Relaxed structures: Fm-3m NaBr(100) on R-3m Bi2Se3(0001)

5 cells of NaBr(100) on 6 of Bi2Se3(0001), with [011] along [1-210]; the film is strained by +3.5% and −0.4% in the plane and −0.4% along its normal. The learned potential PET-MAD placed the film on the substrate, for up to three pairs of terminations. DFT then relaxed up to 6 Å on each side of the interface, with the rest of the substrate held and the rest of the film rigid, and the same atoms of each slab alone.

The interface (36 Bi, 35 Br, 35 Na and 54 Se atoms), relaxed in r2SCAN+rVV10:
160
Lattice="4.1476 0 0 0 21.5513 0 0 0 60.48" pbc="T T F"
Se 0.008 0.007 6.6
Se 2.082 3.599 6.6
Se 0.008 7.19 6.6
Se 2.082 10.782 6.6
Se 0.008 14.374 6.6
Se 2.082 17.966 6.6
Bi 2.08 1.204 8.139
Bi 0.006 4.795 8.139
Bi 2.08 8.387 8.139
Bi 0.006 11.979 8.139
Bi 2.08 15.571 8.139
Bi 0.006 19.163 8.139
Se 0.005 2.398 10.075
Se 2.079 5.99 10.075
Se 0.005 9.582 10.075
Se 2.079 13.174 10.075
Se 0.005 16.766 10.075
Se 2.079 20.358 10.075
Bi 0 0 11.994
Bi 2.074 3.592 11.994
Bi 0 7.184 11.994
Bi 2.074 10.776 11.994
Bi 0 14.368 11.994
Bi 2.074 17.959 11.994
Se 2.074 1.197 13.553
Se 0 4.789 13.553
Se 2.074 8.381 13.553
Se 0 11.973 13.553
Se 2.074 15.565 13.553
Se 0 19.157 13.553
Se 0 2.395 16.3
Se 2.074 5.987 16.3
Se 0 9.578 16.3
Se 2.074 13.17 16.3
Se 0 16.762 16.3
Se 2.074 20.354 16.3
Bi 0 0 17.859
Bi 2.074 3.592 17.859
Bi 0 7.184 17.859
Bi 2.074 10.776 17.859
Bi 0 14.368 17.859
Bi 2.074 17.959 17.859
Se 2.074 1.197 19.794
Se 0 4.789 19.794
Se 2.074 8.381 19.794
Se 0 11.973 19.794
Se 2.074 15.565 19.794
Se 0 19.157 19.794
Bi 0 2.395 21.729
Bi 2.074 5.987 21.729
Bi 0 9.578 21.729
Bi 2.074 13.17 21.729
Bi 0 16.762 21.729
Bi 2.074 20.354 21.729
Se 0 0 23.288
Se 2.074 3.592 23.288
Se 0 7.184 23.288
Se 2.074 10.776 23.288
Se 0 14.368 23.288
Se 2.074 17.959 23.288
Se 2.074 1.197 26.035
Se 0 4.789 26.035
Se 2.074 8.381 26.035
Se 0 11.973 26.035
Se 2.074 15.565 26.035
Se 0 19.157 26.035
Bi 0 2.395 27.594
Bi 2.074 5.987 27.594
Bi 0 9.578 27.594
Bi 2.074 13.17 27.594
Bi 0 16.762 27.594
Bi 2.074 20.354 27.594
Se 2.091 3.592 29.492
Se 4.127 7.193 29.478
Se 2.089 10.788 29.51
Se 4.13 21.547 29.537
Se 4.132 14.372 29.554
Se 2.087 17.956 29.57
Bi 2.073 1.224 31.447
Bi 4.144 4.8 31.406
Bi 2.072 8.367 31.408
Bi 4.135 11.944 31.457
Bi 2.082 15.549 31.492
Bi 4.134 19.168 31.494
Se 4.114 2.449 32.982
Se 2.106 5.986 32.956
Se 4.109 9.526 32.975
Se 2.097 13.122 33.021
Se 4.124 16.767 33.041
Se 2.092 20.412 33.027
Br 1.049 1.586 36.248
Br 1.055 10.304 36.249
Br 0.957 14.597 36.204
Br 0.965 18.852 36.204
Na 3.051 3.761 36.302
Br 0.894 5.943 36.261
Na 3.055 8.127 36.302
Na 3.071 12.454 36.28
Na 3.046 16.725 36.273
Na 3.074 20.991 36.28
Na 0.985 1.618 39.175
Br 3.051 3.783 39.187
Na 0.974 5.947 39.179
Br 3.052 8.112 39.187
Na 0.986 10.276 39.175
Br 3.061 12.431 39.181
Na 0.98 14.579 39.158
Br 3.049 16.724 39.178
Na 0.98 18.869 39.159
Br 3.061 21.017 39.182
Br 0.98 1.639 42.111
Na 3.054 3.794 42.111
Br 0.98 5.949 42.111
Na 3.054 8.104 42.111
Br 0.98 10.259 42.111
Na 3.054 12.414 42.111
Br 0.98 14.569 42.111
Na 3.054 16.725 42.111
Br 0.98 18.88 42.111
Na 3.054 21.035 42.111
Na 0.98 1.639 45.045
Br 3.054 3.794 45.045
Na 0.98 5.949 45.045
Br 3.054 8.104 45.045
Na 0.98 10.259 45.045
Br 3.054 12.414 45.045
Na 0.98 14.569 45.045
Br 3.054 16.725 45.045
Na 0.98 18.88 45.045
Br 3.054 21.035 45.045
Br 0.98 1.639 47.978
Na 3.054 3.794 47.978
Br 0.98 5.949 47.978
Na 3.054 8.104 47.978
Br 0.98 10.259 47.978
Na 3.054 12.414 47.978
Br 0.98 14.569 47.978
Na 3.054 16.725 47.978
Br 0.98 18.88 47.978
Na 3.054 21.035 47.978
Na 0.99 1.642 50.935
Br 3.052 3.79 50.896
Na 0.99 5.952 50.935
Br 3.052 8.101 50.896
Na 0.99 10.262 50.935
Br 3.052 12.411 50.896
Na 0.99 14.573 50.935
Br 3.052 16.721 50.896
Na 0.99 18.883 50.935
Br 3.052 21.031 50.896
Na 3.057 3.791 53.781
Na 3.057 8.102 53.781
Na 3.057 12.412 53.781
Na 3.057 16.722 53.781
Na 3.057 21.033 53.781
Br 0.981 1.634 53.905
Br 0.981 5.944 53.905
Br 0.981 10.255 53.905
Br 0.981 14.565 53.905
Br 0.981 18.875 53.905

The strained slab of Fm-3m NaBr(100) alone (35 Br and 35 Na atoms), relaxed in r2SCAN+rVV10:
70
Lattice="4.1476 0 0 0 21.5513 0 0 0 30.72" pbc="T T F"
Br 0.97 1.643 6.502
Br 0.98 5.944 6.505
Br 0.98 10.26 6.501
Br 0.979 14.567 6.503
Br 0.979 18.882 6.501
Na 3.039 3.791 6.626
Na 3.057 8.104 6.625
Na 3.057 12.413 6.629
Na 3.054 16.727 6.625
Na 3.047 21.04 6.628
Na 0.979 1.642 9.467
Br 3.049 3.793 9.509
Na 0.98 5.951 9.463
Br 3.047 8.106 9.504
Na 0.976 10.261 9.466
Br 3.049 12.415 9.507
Na 0.975 14.571 9.464
Br 3.047 16.727 9.506
Na 0.976 18.883 9.466
Br 3.049 21.037 9.506
Br 0.976 1.643 12.425
Na 3.05 3.798 12.425
Br 0.976 5.953 12.425
Na 3.05 8.108 12.425
Br 0.976 10.263 12.425
Na 3.05 12.418 12.425
Br 0.976 14.573 12.425
Na 3.05 16.729 12.425
Br 0.976 18.884 12.425
Na 3.05 21.039 12.425
Na 0.976 1.643 15.359
Br 3.05 3.798 15.359
Na 0.976 5.953 15.359
Br 3.05 8.108 15.359
Na 0.976 10.263 15.359
Br 3.05 12.418 15.359
Na 0.976 14.573 15.359
Br 3.05 16.729 15.359
Na 0.976 18.884 15.359
Br 3.05 21.039 15.359
Br 0.976 1.643 18.293
Na 3.05 3.798 18.293
Br 0.976 5.953 18.293
Na 3.05 8.108 18.293
Br 0.976 10.263 18.293
Na 3.05 12.418 18.293
Br 0.976 14.573 18.293
Na 3.05 16.729 18.293
Br 0.976 18.884 18.293
Na 3.05 21.039 18.293
Na 0.986 1.646 21.249
Br 3.048 3.795 21.211
Na 0.986 5.956 21.249
Br 3.048 8.105 21.211
Na 0.986 10.266 21.249
Br 3.048 12.415 21.211
Na 0.986 14.577 21.249
Br 3.048 16.725 21.211
Na 0.986 18.887 21.249
Br 3.048 21.035 21.211
Na 3.053 3.796 24.095
Na 3.053 8.106 24.095
Na 3.053 12.416 24.095
Na 3.053 16.726 24.095
Na 3.053 21.037 24.095
Br 0.977 1.638 24.219
Br 0.977 5.948 24.219
Br 0.977 10.258 24.219
Br 0.977 14.569 24.219
Br 0.977 18.879 24.219
